Relaxed point defects in K2CuLi13Si4O16 (C2/m)

Each is one defect in a periodic cell, named by the atoms that it adds and removes. Nearby atoms may have rearranged, and its site needn't be the most stable one. Unless it was free, the lattice is the bulk crystal's, which may come from another functional.

One interstitial Si atom (Cu3K6Li39O48Si13, charge +3, atomic moments summing to 0.8 μB), loosely relaxed in r2SCAN:
109
Lattice="-7.6865 0 -7.8179 -7.711 0 7.8399 -7.6987 9.3942 0.011" pbc="T T T"
K -7.694 0.018 -7.767
O -11.022 3.096 -6.318
Li -12.587 6.204 -6.2
O -10.758 6.217 -5.741
O -8.566 1.328 -5.481
O -16.266 7.985 -5.506
Li -14.437 7.77 -5.108
Li -9.406 3.104 -5.006
Si -17.027 9.339 -4.973
Li -6.918 1.371 -4.622
O -13.23 9.254 -4.622
O -13.604 6.227 -4.48
Li -11.586 0.095 -3.9
Cu -11.643 3.099 -3.871
Li -11.53 6.229 -3.932
O -9.524 6.234 -3.406
O -17.238 9.347 -3.358
O -9.968 3.1 -3.087
Li -13.975 3.106 -2.895
Si -13.821 6.24 -2.865
Si -6.031 3.131 -2.803
Li -8.744 4.65 -2.757
Li -8.806 1.545 -2.696
Li -16.472 7.769 -2.683
Li -13.821 9.245 -2.75
O -6.845 1.735 -2.6
Li -16.395 4.71 -2.579
O -6.843 4.474 -2.443
O -14.547 4.861 -2.317
O -14.606 7.579 -2.333
O -12.328 6.249 -2.164
O -20.033 9.382 -2.093
O -4.614 3.143 -1.994
Li -10.49 6.21 -1.657
O -12.064 9.349 -1.728
Li -18.194 9.345 -1.629
Si -10.424 3.115 -1.483
Si -18.214 6.255 -1.501
Si -10.425 9.329 -1.534
O -12.036 3.141 -1.225
Li -12.794 1.495 -1.14
Li -12.906 4.79 -1.135
Li -12.703 7.724 -1.025
Li -20.494 7.881 -0.991
Li -4.893 1.546 -0.909
O -9.787 1.723 -0.88
O -9.755 4.479 -0.88
Li -5.093 4.659 -0.898
O -17.612 4.853 -0.874
O -17.571 7.606 -0.867
O -9.874 7.964 -0.864
O -2.232 1.302 -0.796
K -7.647 3.088 -0.059
K -7.674 6.285 -0.1
K -15.41 6.25 -0.015
K -15.332 9.303 -0.018
K -15.461 3.137 0.183
Li -12.284 3.408 0.592
O -13.279 4.931 0.804
O -13.203 7.657 0.814
Li -10.084 1.392 0.936
O -5.552 1.712 0.857
O -5.578 4.466 0.89
Li -10.106 4.772 0.943
O -20.951 8.123 0.865
Li -18.039 4.725 1.023
Li -17.909 7.697 1.016
Li -10.33 7.851 1.005
Li -2.642 1.449 1.066
O -12.85 1.556 1.35
Si -4.96 3.089 1.534
O -11.017 6.221 1.541
Si -12.639 6.28 1.491
Si -20.217 9.261 1.716
O -18.614 9.267 1.653
Li -12.629 9.354 1.663
O -10.882 3.144 2.085
O -10.82 9.349 2.137
O -8.618 4.476 2.217
O -8.626 1.75 2.273
O -16.239 4.819 2.33
O -16.227 7.569 2.296
Li -6.709 1.524 2.633
Li -14.341 4.734 2.644
Li -6.69 4.674 2.615
Li -14.393 7.815 2.702
Si -12.105 2.235 2.755
Si -9.279 3.127 2.826
Si -16.983 6.207 2.823
Li -9.33 6.251 2.807
Li -17.042 9.283 2.892
O -5.6 3.079 3.091
O -13.265 6.293 3.052
O -5.956 0.002 3.41
O -13.345 3.164 3.365
Cu -11.588 6.518 3.853
Cu -11.645 0.581 4.153
O -9.506 3.186 4.425
Li -11.106 4.208 4.707
O -9.96 6.178 4.729
O -9.82 0.034 4.75
Li -13.801 6.271 4.998
Si -13.853 9.374 5.038
Li -16.43 7.796 5.111
Li -8.748 1.576 5.183
O -6.866 1.362 5.609
O -14.584 8.007 5.569
O -12.148 6.234 6.312
Li -10.548 3.03 6.592

O in place of one K atom (Cu3K5Li39O49Si12, charge -1), loosely relaxed in r2SCAN:
108
Lattice="-7.6865 0 -7.8179 -7.711 0 7.8399 -7.6987 9.3942 0.011" pbc="T T T"
Li -10.095 1.635 -6.706
O -10.989 3.155 -6.198
Li -12.549 6.247 -6.215
O -16.193 8.018 -5.493
O -8.47 1.36 -5.371
Li -6.602 1.605 -5.197
Li -14.315 7.848 -5.145
Li -9.198 3.158 -4.986
Si -16.937 9.378 -4.939
O -5.505 0.012 -4.728
O -13.235 3.138 -4.705
O -13.537 6.283 -4.442
Cu -11.516 3.135 -3.914
Li -11.548 6.242 -3.9
Li -19.208 9.375 -3.886
O -9.551 6.333 -3.34
O -17.213 9.347 -3.33
O -9.828 3.136 -3.083
Li -13.792 3.133 -2.784
Si -6.094 3.139 -2.812
Si -13.82 6.24 -2.834
Li -13.795 9.38 -2.815
Li -8.705 1.573 -2.744
Li -8.725 4.712 -2.719
Li -16.466 4.678 -2.58
Li -16.439 7.799 -2.612
O -14.584 4.873 -2.38
O -6.843 1.764 -2.312
O -6.859 4.509 -2.309
O -14.581 7.592 -2.289
O -12.313 0.006 -2.086
O -12.35 6.22 -2.085
Li -10.49 0.025 -1.591
Li -10.524 6.216 -1.584
O -12.244 9.219 -1.575
O -12.064 3.129 -1.518
Si -10.443 3.13 -1.521
Si -18.208 6.32 -1.497
Si -10.637 9.255 -1.547
Li -12.855 1.556 -1.003
Li -4.938 1.611 -0.971
Li -12.859 4.688 -0.983
Li -5.021 4.661 -0.979
Li -12.954 7.668 -0.975
Li -20.523 7.924 -0.966
O -9.834 1.76 -0.858
O -9.832 4.505 -0.864
O -9.874 8.015 -0.851
O -17.666 4.953 -0.822
O -17.555 7.666 -0.83
O -2.84 1.299 -0.696
K -15.36 0.15 0.026
K -7.669 3.115 -0.008
K -15.409 5.975 0.033
K -7.675 6.279 0.01
K -15.358 9.351 0.008
O -13.137 1.354 0.874
O -5.521 1.765 0.88
O -5.522 4.502 0.874
O -13.152 4.898 0.884
O -13.259 7.623 0.892
O -20.911 8.021 0.904
Li -10.34 1.613 0.986
Li -17.927 4.706 1.043
Li -10.328 4.665 0.982
Li -17.951 7.771 1.039
Li -10.248 7.915 1.039
Li -12.599 3.132 1.546
Si -12.596 6.275 1.547
O -10.971 6.312 1.545
Li -4.847 0.027 1.608
Si -4.922 3.133 1.555
Si -20.285 9.381 1.566
O -18.658 9.367 1.623
O -3.018 0.022 2.122
O -10.762 3.14 2.068
O -18.439 6.267 2.136
O -8.52 1.775 2.319
O -8.529 4.518 2.272
O -16.223 7.667 2.37
O -16.197 4.933 2.455
Li -14.32 4.676 2.659
Li -6.663 4.688 2.725
Li -14.33 7.804 2.666
Li -9.275 0.041 2.837
Li -6.648 1.57 2.765
Si -9.284 3.153 2.797
Li -9.301 6.258 2.837
Si -16.977 6.3 2.889
O -13.217 6.256 3.109
O -13.544 3.14 3.414
O -13.517 9.347 3.381
Cu -11.509 0.15 3.895
Li -11.544 3.192 3.913
Cu -11.543 6.254 3.931
O -9.557 3.179 4.402
O -9.881 0.105 4.841
O -9.876 6.284 4.765
Li -13.782 6.264 5.031
Si -13.789 9.384 4.991
Li -8.68 1.716 5.246
Li -16.433 7.891 5.188
O -6.834 1.372 5.407
O -14.567 8.038 5.535
O -12.322 3.156 5.739
Li -10.474 3.237 6.275
O -12.146 6.332 6.296
O -9.229 2.022 7.104

O in place of one K atom (Cu3K5Li39O49Si12, charge -3), loosely relaxed in r2SCAN:
108
Lattice="-7.6865 0 -7.8179 -7.711 0 7.8399 -7.6987 9.3942 0.011" pbc="T T T"
Li -10.002 1.856 -6.846
O -11.26 3.129 -6.232
Li -12.546 6.165 -6.249
Li -8.181 3.131 -5.639
O -16.238 7.975 -5.482
Li -14.351 7.832 -5.207
O -8.303 1.246 -5.117
Li -6.481 1.47 -5
Si -16.95 9.342 -4.914
O -13.194 9.309 -4.728
Cu -10.656 3.131 -4.513
O -13.508 6.314 -4.474
Li -11.556 0.116 -3.919
Li -11.556 6.145 -3.921
Cu -11.539 9.314 -3.899
O -9.639 6.359 -3.335
O -17.337 9.3 -3.323
Li -8.657 1.594 -3.108
Li -8.657 4.67 -3.107
O -9.75 3.132 -2.957
Li -13.777 3.13 -2.872
Si -13.845 6.279 -2.87
Li -6.079 0.021 -2.764
Si -6.151 3.131 -2.792
Li -16.535 4.723 -2.707
Li -16.456 7.805 -2.587
O -14.692 4.939 -2.541
O -6.934 1.751 -2.373
O -6.932 4.512 -2.373
O -14.581 7.648 -2.327
O -12.397 0.042 -2.088
O -4.693 3.13 -2.071
O -12.398 6.22 -2.088
O -12.194 3.131 -1.748
Li -10.54 0.03 -1.599
Li -10.541 6.234 -1.599
O -12.19 9.259 -1.568
Si -10.59 3.133 -1.542
Si -18.264 6.355 -1.521
Si -10.564 9.302 -1.531
Li -12.951 7.707 -1.005
Li -20.649 7.95 -0.994
O -2.467 1.305 -0.872
Li -12.639 1.551 -0.943
Li -4.641 1.665 -0.877
Li -4.641 4.597 -0.879
Li -12.64 4.711 -0.944
O -17.864 4.956 -0.853
O -9.861 7.989 -0.861
O -10.131 1.766 -0.763
O -10.13 4.498 -0.763
O -17.56 7.666 -0.85
K -7.831 3.132 -0.114
K -15.419 0.68 0.022
K -15.42 5.58 0.025
K -7.69 6.299 -0.038
K -15.388 9.357 -0.029
O -16.335 3.131 0.502
O -5.678 1.752 0.812
O -5.675 4.509 0.812
O -13.03 1.346 0.914
O -13.031 4.916 0.913
O -13.278 7.646 0.857
O -20.977 8.009 0.868
Li -17.716 4.404 0.994
Li -17.884 7.682 1.016
Li -10.185 7.975 1.005
Li -10.488 1.6 1.071
Li -10.491 4.662 1.07
Si -12.576 6.34 1.541
Li -4.861 0.097 1.568
Si -5.202 3.13 1.57
O -10.956 6.412 1.577
O -18.655 9.245 1.588
Si -20.275 9.315 1.553
Li -12.663 3.131 1.678
O -2.972 0.12 2.066
O -18.367 6.139 2.088
O -10.851 3.132 2.199
O -8.631 1.747 2.28
O -8.63 4.516 2.278
O -16.251 7.679 2.344
Li -14.364 7.824 2.621
O -16.013 5.013 2.724
Si -9.332 3.132 2.818
Li -14.191 4.791 2.845
Li -9.358 6.267 2.798
Li -17.056 9.388 2.807
Li -6.809 1.544 2.863
Li -6.808 4.717 2.865
Si -16.961 6.311 2.915
O -5.846 3.13 3.058
O -13.207 6.348 3.1
O -13.617 3.13 3.413
O -13.521 9.341 3.355
Cu -11.551 6.341 3.929
Li -11.448 3.131 4.152
O -9.498 3.132 4.44
O -9.892 6.304 4.756
O -17.59 9.353 4.768
Si -13.857 9.379 4.959
Li -8.847 1.54 5.11
Li -13.79 6.243 5.077
Li -16.468 7.852 5.244
O -7.006 1.324 5.277
O -14.592 8.01 5.501
O -12.203 6.397 6.261
Li -9.699 3.132 6.823

O in place of one K atom (Cu3K5Li39O49Si12, charge -2, atomic moments summing to 0.8 μB), loosely relaxed in r2SCAN:
108
Lattice="-7.6865 0 -7.8179 -7.711 0 7.8399 -7.6987 9.3942 0.011" pbc="T T T"
Li -9.856 1.829 -6.881
O -10.988 3.139 -6.207
Li -12.561 6.252 -6.216
O -10.739 6.263 -5.693
O -16.208 8.023 -5.497
O -8.491 1.362 -5.361
Li -6.614 1.604 -5.174
Li -14.335 7.857 -5.171
Li -9.234 3.152 -4.974
Si -16.972 9.378 -4.949
O -5.525 0.003 -4.744
O -13.252 3.129 -4.715
O -13.557 6.289 -4.453
Cu -11.554 3.127 -3.894
Li -11.559 6.268 -3.894
O -9.556 6.318 -3.335
O -17.239 9.338 -3.335
O -9.848 3.134 -3.089
Li -6.101 0.001 -2.818
Li -8.723 1.567 -2.791
Li -13.863 3.128 -2.794
Si -6.078 3.116 -2.797
Si -13.843 6.238 -2.843
Li -8.723 4.698 -2.734
Li -16.458 7.792 -2.614
O -6.889 1.759 -2.364
Li -16.511 4.563 -2.438
O -14.616 4.873 -2.405
O -6.858 4.494 -2.331
O -14.597 7.589 -2.293
O -12.342 0.012 -2.106
O -12.372 6.195 -2.097
O -4.614 3.116 -2.043
Li -10.516 0.04 -1.597
Li -10.536 6.225 -1.584
O -12.228 9.2 -1.636
O -12.072 3.119 -1.535
Si -10.451 3.124 -1.524
Si -18.273 6.362 -1.512
Si -10.606 9.281 -1.534
Li -12.896 1.565 -1.016
Li -12.864 4.672 -0.99
Li -4.908 4.67 -0.958
Li -12.942 7.669 -1
Li -20.596 7.954 -0.977
Li -4.699 1.566 -0.885
O -9.843 1.758 -0.862
O -9.845 4.498 -0.865
O -17.586 7.692 -0.851
O -9.881 7.974 -0.866
O -17.836 5.002 -0.774
O -2.637 1.254 -0.747
O -16.318 2.754 -0.533
K -15.44 0.296 -0.017
K -7.647 3.111 -0.037
K -15.454 5.835 0.019
K -7.689 6.312 -0.005
K -15.346 9.343 -0.018
O -13.152 1.357 0.863
O -5.515 1.756 0.873
O -5.507 4.498 0.877
O -13.151 4.871 0.874
O -13.277 7.596 0.864
O -20.955 8.028 0.891
Li -10.319 1.595 0.99
Li -10.313 4.653 0.992
Li -17.931 7.766 1.035
Li -10.262 7.917 1.018
Li -17.937 4.702 1.067
Si -12.606 6.256 1.528
O -10.98 6.301 1.537
Li -4.836 0.032 1.592
Li -12.592 3.115 1.584
Si -4.921 3.118 1.552
O -18.677 9.35 1.577
Si -20.302 9.382 1.552
O -10.758 3.124 2.068
O -10.744 9.388 2.14
O -8.53 4.503 2.245
O -8.52 1.764 2.258
O -16.235 7.65 2.353
O -16.206 4.92 2.479
Li -14.343 7.785 2.624
Li -14.319 4.651 2.687
Li -6.675 4.684 2.717
Li -6.673 1.554 2.784
Si -9.274 3.132 2.784
Li -9.294 6.244 2.847
Li -9.282 0.048 2.881
Si -16.986 6.293 2.897
O -13.233 6.244 3.088
O -13.527 9.312 3.349
O -13.495 3.127 3.43
Cu -11.542 0.073 3.913
Cu -11.551 6.209 3.905
Li -11.538 9.339 3.919
Li -11.485 3.117 3.993
O -9.527 3.141 4.387
O -9.884 0.034 4.8
O -9.899 6.266 4.774
Li -13.796 6.258 5.027
Si -13.812 9.372 4.956
Li -16.465 7.88 5.211
O -6.861 1.359 5.337
Li -8.678 1.854 5.503
O -14.588 8.036 5.522
O -12.212 6.393 6.244
Li -10.413 3.153 6.553

O in place of one Li atom (Cu3K6Li38O49Si12, charge +1), loosely relaxed in r2SCAN:
108
Lattice="-7.6865 0 -7.8179 -7.711 0 7.8399 -7.6987 9.3942 0.011" pbc="T T T"
Li -12.58 6.231 -6.155
O -11.009 3.09 -5.949
O -10.787 6.204 -5.693
O -8.489 1.346 -5.607
O -16.135 7.984 -5.545
Li -6.632 1.595 -5.141
Li -14.311 7.771 -5.099
Li -9.201 3.109 -4.963
Si -16.756 9.36 -4.923
O -13.314 9.392 -4.69
O -13.538 6.233 -4.385
Cu -11.551 3.025 -3.885
Li -11.532 6.205 -3.877
O -9.518 6.247 -3.391
O -16.821 9.39 -3.327
O -9.784 3.09 -3.099
O -17.492 6.317 -3.087
Li -13.862 3.107 -2.789
Si -6.1 3.149 -2.79
Si -13.783 6.232 -2.765
Li -13.931 9.386 -2.828
Li -16.421 4.732 -2.739
Li -8.717 4.689 -2.702
Li -8.656 1.59 -2.58
Li -16.344 7.771 -2.596
O -6.865 4.508 -2.269
O -14.565 4.871 -2.274
O -6.819 1.78 -2.237
O -14.509 7.601 -2.231
O -12.296 6.221 -2.071
O -20.124 9.375 -2.104
Li -18.275 9.383 -1.948
O -12.058 9.386 -1.884
O -12.071 3.118 -1.807
Si -2.743 0.01 -1.587
Si -10.447 3.109 -1.558
Si -18.166 6.269 -1.569
Li -10.493 6.256 -1.598
Li -12.778 1.495 -1.048
Li -5.05 1.589 -1.049
Li -12.723 4.72 -0.971
Li -5.013 4.682 -1.039
Li -12.767 7.797 -1.017
Li -20.505 7.883 -1.017
O -9.912 4.481 -0.86
O -9.92 8.039 -0.86
O -2.271 1.372 -0.827
O -9.929 1.742 -0.844
O -17.672 4.889 -0.841
O -17.637 7.624 -0.823
K -15.39 3.128 -0.008
K -7.685 3.131 0.022
K -15.4 6.232 0.032
K -7.692 6.252 0.009
K -15.464 9.366 0.025
O -13.143 1.361 0.879
O -5.449 1.727 0.871
O -5.427 4.475 0.854
O -13.195 4.899 0.913
O -13.203 7.639 0.865
O -20.84 8.011 0.904
Li -10.356 4.663 1.001
Li -10.25 7.825 0.992
Li -2.627 1.547 1.051
Li -10.354 1.593 1.071
Li -18.083 4.699 1.051
Li -18.054 7.778 1.079
Si -4.946 3.1 1.586
Si -12.598 6.289 1.587
O -10.977 6.276 1.62
Si -20.339 9.387 1.619
Li -12.609 3.153 1.667
O -18.722 9.387 1.928
Li -12.816 9.357 1.876
O -10.81 3.176 2.126
O -10.607 9.34 2.155
O -8.597 1.794 2.251
O -8.539 4.518 2.305
O -16.231 4.857 2.331
O -16.283 7.582 2.269
Li -6.794 1.631 2.727
Li -14.339 4.734 2.709
Li -14.457 7.75 2.712
Si -9.317 3.159 2.804
Li -6.702 4.694 2.773
Si -17.003 6.221 2.827
Li -9.395 6.237 2.842
Li -16.788 9.382 2.895
O -5.622 3.111 3.121
O -13.231 6.315 3.136
O -11.592 8.797 3.149
O -6.427 0.008 3.418
O -13.608 3.148 3.427
Cu -11.542 0.025 3.925
Li -11.568 3.352 3.924
Cu -11.636 7.14 4.088
O -9.526 3.151 4.427
O -9.772 0.022 4.725
Li -13.847 6.246 5.002
Si -13.927 9.389 5.039
Li -8.708 1.592 5.09
Li -16.426 7.808 5.135
O -6.912 1.392 5.643
O -14.613 7.99 5.636
O -12.313 3.159 5.722
O -12.102 6.306 6.008
Li -10.507 3.131 6.175
K -15.391 9.386 7.838

O in place of one Li atom (Cu3K6Li38O49Si12, charge -1), loosely relaxed in r2SCAN:
108
Lattice="-7.6865 0 -7.8179 -7.711 0 7.8399 -7.6987 9.3942 0.011" pbc="T T T"
O -13.39 7.991 -6.767
O -10.982 3.162 -6.262
Li -12.609 6.273 -6.198
O -8.522 1.385 -5.536
O -16.239 8.025 -5.541
Li -6.618 1.589 -5.153
Li -14.351 7.821 -5.113
Si -9.252 0.008 -5.008
Li -9.223 3.177 -5.028
O -13.204 3.119 -4.727
O -5.62 0.005 -4.601
O -13.549 6.225 -4.403
Cu -11.497 3.197 -3.963
Li -11.537 6.19 -3.929
Li -19.204 9.389 -3.881
Cu -11.687 9.384 -3.727
O -9.549 6.32 -3.425
O -17.128 9.389 -3.38
O -9.82 3.247 -3.163
Li -6.416 0.02 -2.863
Si -6.125 3.186 -2.783
Si -13.794 6.232 -2.794
Li -8.756 1.615 -2.691
Li -13.668 3.053 -2.733
Li -16.413 4.69 -2.671
Li -8.715 4.772 -2.699
Li -16.446 7.799 -2.638
O -6.872 1.816 -2.265
O -6.849 4.569 -2.258
O -14.524 4.858 -2.269
O -14.557 7.6 -2.291
O -12.318 0.038 -2.19
O -12.307 6.275 -2.086
O -4.379 0.021 -1.81
Si -10.408 3.169 -1.576
Li -10.496 6.288 -1.596
Si -2.742 0.035 -1.523
O -12.039 3.109 -1.526
Si -18.111 6.243 -1.507
Li -18.203 9.393 -1.437
Li -5.138 1.618 -1.054
O -9.739 1.809 -1.031
Li -12.715 4.739 -0.98
Li -5.075 4.688 -0.975
Li -12.838 7.821 -1.049
O -9.84 4.553 -0.892
O -17.524 4.857 -0.859
O -17.386 7.563 -0.89
O -2.25 1.382 -0.798
Li -20.254 8.023 -0.796
O -9.906 8.056 -0.846
Li -12.231 1.396 -0.678
K -15.274 3.091 -0.095
K -15.355 0.037 -0.02
K -15.352 6.256 0.027
K -7.662 6.288 0.031
K -7.75 3.126 0.075
K -7.946 0.105 0.154
O -19.133 9.265 0.24
O -5.5 1.758 0.828
O -13.189 7.658 0.838
O -5.55 4.497 0.872
O -13.197 4.907 0.871
Li -18.086 7.874 0.948
O -13.307 1.39 1.041
Li -10.34 4.616 0.984
Li -17.984 4.76 0.996
Li -10.277 7.903 1.035
Li -2.588 1.543 1.06
Si -4.924 3.129 1.516
Si -12.589 6.286 1.515
O -10.968 6.278 1.519
Si -20.251 9.369 1.496
Li -4.911 0.019 1.646
Li -12.547 3.081 1.647
O -3.068 0.016 2.124
O -18.465 6.285 2.067
O -10.796 3.219 2.175
O -8.523 4.505 2.335
O -16.205 4.953 2.313
O -16.236 7.691 2.316
O -18.833 9.307 2.426
O -8.484 1.785 2.536
Li -14.325 4.738 2.68
Li -6.66 4.659 2.723
Li -14.356 7.824 2.701
Li -6.655 1.604 2.844
Li -9.313 6.25 2.796
Si -16.993 6.313 2.798
Li -9.301 0.072 2.851
Si -9.326 3.154 2.854
O -13.212 6.297 3.082
O -13.608 3.186 3.444
O -13.575 9.379 3.352
Li -11.565 3.314 3.941
Cu -11.544 6.269 3.912
O -9.594 3.183 4.48
O -9.89 0.034 4.749
O -9.872 6.234 4.721
Li -8.689 1.59 4.812
Si -6.117 0.018 4.966
Li -13.732 6.344 5.089
Li -16.431 7.861 5.086
O -6.936 1.372 5.39
O -14.597 8.053 5.486
O -12.345 3.169 5.76
Li -10.501 3.132 6.224
O -12.048 6.323 6.391

O in place of one Li atom (Cu3K6Li38O49Si12, charge -3), loosely relaxed in r2SCAN:
108
Lattice="-7.6865 0 -7.8179 -7.711 0 7.8399 -7.6987 9.3942 0.011" pbc="T T T"
O -11.014 3.114 -6.212
Li -12.616 6.235 -6.223
O -10.798 6.2 -5.756
O -8.448 1.411 -5.609
O -16.147 7.984 -5.599
Si -9.156 0 -5.111
Li -6.622 1.576 -5.148
Li -14.32 7.82 -5.138
Li -9.488 3.099 -5.01
O -5.498 0.001 -4.714
O -13.536 6.266 -4.393
Li -11.553 6.213 -3.943
Cu -11.309 1.451 -3.676
O -9.225 -0.001 -3.481
O -9.473 6.272 -3.459
O -10.031 2.944 -3.166
Li -6.012 0.001 -2.786
Li -13.534 3.11 -2.808
Si -6.078 3.118 -2.789
Si -13.777 6.279 -2.779
Li -16.433 4.735 -2.73
Li -8.736 4.66 -2.741
Li -8.704 1.552 -2.639
Li -16.403 7.843 -2.626
O -6.824 1.755 -2.264
O -6.853 4.469 -2.285
O -14.552 4.928 -2.273
O -14.522 7.641 -2.252
O -14.401 1.47 -2.123
O -12.283 6.266 -2.082
Li -10.414 6.322 -1.723
O -12.425 0.001 -1.629
Si -2.764 0.001 -1.558
Si -10.5 3.106 -1.581
Si -18.199 6.29 -1.57
O -4.395 0.001 -1.542
O -12.099 3.171 -1.407
Li -10.634 0.001 -1.341
O -9.818 4.5 -1
O -17.517 4.896 -0.989
O -2.185 1.379 -0.888
Li -12.903 1.576 -0.897
Li -4.976 1.627 -0.904
O -9.822 1.788 -0.856
Li -5.055 4.601 -0.935
Li -12.755 4.795 -0.924
Li -20.604 7.821 -0.888
Li -12.675 7.769 -0.894
O -9.884 8.017 -0.877
O -17.521 7.607 -0.844
K -15.383 3.106 -0.076
K -7.686 6.291 -0.09
K -7.593 0 0.031
K -7.673 3.159 0.002
K -15.371 6.237 0.013
O -5.518 1.717 0.947
O -5.522 4.462 0.911
Li -18.097 4.701 0.917
Li -10.399 4.695 0.907
O -13.221 4.934 0.923
O -13.307 1.401 0.963
Li -10.283 1.622 1.01
Li -2.557 1.557 0.958
O -13.217 7.678 0.956
Li -17.984 7.775 1.021
Li -10.256 7.838 0.969
O -21.006 7.994 0.972
O -11.054 0.002 1.425
Si -12.67 0 1.523
Li -12.628 3.16 1.608
O -11.027 6.282 1.617
Si -4.951 3.096 1.673
Si -12.65 6.3 1.684
Li -4.717 0.002 1.804
O -2.881 0.001 1.888
O -8.591 1.852 2.148
O -10.81 3.196 2.074
O -16.291 7.544 2.16
O -8.566 4.578 2.283
O -16.266 4.818 2.292
Si -9.308 3.191 2.748
Li -6.676 4.675 2.74
Li -6.729 1.529 2.765
Li -14.376 4.721 2.751
Si -17.007 6.204 2.759
Li -9.5 6.297 2.819
Li -14.426 7.867 2.774
Li -8.946 0.001 2.906
O -5.654 3.115 3.143
O -13.355 6.281 3.153
O -13.549 3.131 3.436
Cu -11.48 0.001 3.826
O -7.28 0 3.763
O -4.868 0 3.758
Li -11.564 3.184 3.887
Cu -11.319 7.947 4.155
O -9.484 3.123 4.37
O -9.876 0.001 4.726
O -10.042 6.453 4.664
Li -8.431 1.409 4.832
Li -16.131 7.985 4.843
Si -6.072 0.005 5.045
Li -13.546 6.287 5.02
O -12.295 3.129 5.747
O -14.411 7.931 5.7
Li -10.425 3.074 6.107
O -12.112 6.225 6.42
K -7.702 0.001 7.762

O in place of one Li atom (Cu3K6Li38O49Si12, charge -2, atomic moments summing to 1 μB), loosely relaxed in r2SCAN:
108
Lattice="-7.6865 0 -7.8179 -7.711 0 7.8399 -7.6987 9.3942 0.011" pbc="T T T"
O -10.993 3.098 -6.206
Li -12.61 6.234 -6.222
O -10.79 6.191 -5.746
O -8.45 1.398 -5.535
O -16.149 7.997 -5.524
Si -9.211 0.001 -5.146
Li -6.608 1.574 -5.139
Li -14.307 7.822 -5.128
Li -9.48 3.103 -4.993
O -5.444 0.001 -4.746
O -13.282 3.076 -4.65
O -13.523 6.262 -4.401
Li -11.556 6.185 -3.942
Cu -11.3 1.355 -3.593
O -9.533 0 -3.522
O -9.47 6.264 -3.449
O -10.053 2.912 -3.15
Li -5.973 0.002 -2.8
Li -13.562 3.141 -2.796
Si -6.088 3.103 -2.803
Si -13.787 6.293 -2.79
Li -16.429 4.738 -2.72
Li -8.73 4.658 -2.732
Li -8.747 1.509 -2.642
Li -16.446 7.886 -2.63
O -6.853 1.73 -2.32
O -6.858 4.458 -2.293
O -14.557 4.938 -2.28
O -14.552 7.667 -2.308
O -14.387 1.443 -2.129
O -4.602 3.109 -2.085
O -12.301 6.288 -2.074
O -12.342 0 -1.755
Li -10.421 6.315 -1.728
O -4.372 0.001 -1.563
Si -2.742 0.001 -1.589
Si -10.501 3.108 -1.561
Si -18.2 6.288 -1.55
O -12.106 3.158 -1.414
O -9.825 4.503 -0.995
O -17.524 4.892 -0.983
Li -10.708 0 -0.911
O -2.157 1.381 -0.926
Li -12.899 1.562 -0.92
Li -4.956 1.621 -0.903
Li -5.048 4.594 -0.931
Li -12.747 4.803 -0.921
Li -20.599 7.833 -0.909
Li -12.655 7.777 -0.892
O -9.856 8.016 -0.914
O -9.827 1.79 -0.833
O -17.525 7.604 -0.822
K -15.372 3.117 -0.051
K -7.675 6.279 -0.064
K -7.582 0 0.037
K -7.664 3.154 -0.003
K -15.362 6.242 0.009
O -13.334 1.396 0.935
Li -2.585 1.571 0.896
O -5.509 1.715 0.941
O -5.51 4.45 0.93
Li -18.088 4.695 0.929
Li -10.389 4.7 0.918
O -13.209 4.945 0.942
Li -10.283 7.826 0.907
O -21.033 7.999 0.946
Li -10.259 1.65 1.043
O -13.206 7.681 0.952
Li -17.958 7.746 1.055
O -11.072 0.001 1.227
Si -12.673 0 1.48
Li -12.622 3.162 1.607
O -11.004 6.298 1.621
Li -4.731 0.001 1.727
Si -4.93 3.086 1.677
Si -12.627 6.31 1.687
O -2.892 0.002 1.798
O -10.803 3.205 2.083
O -8.59 1.855 2.159
O -16.289 7.541 2.172
O -8.549 4.58 2.294
O -16.248 4.815 2.306
Li -6.73 1.546 2.737
Li -14.428 7.851 2.748
Si -9.3 3.2 2.759
Li -14.349 4.738 2.762
Li -6.652 4.659 2.752
Si -16.999 6.195 2.771
Li -9.493 6.293 2.836
Li -8.906 0.001 2.916
O -13.291 6.322 3.18
O -13.535 3.134 3.427
O -7.247 0.002 3.723
O -4.876 0.002 3.697
Cu -11.454 0 3.807
Li -11.568 3.212 3.887
Cu -11.314 8.041 4.237
O -9.482 3.132 4.38
O -9.854 0.001 4.693
O -10.066 6.484 4.679
Li -8.462 1.449 4.87
Li -16.162 7.947 4.881
Si -6.096 0.001 5.005
Li -13.573 6.255 5.034
O -14.399 7.953 5.699
Li -10.434 3.082 6.101
O -12.118 6.237 6.415
K -7.723 0 7.773
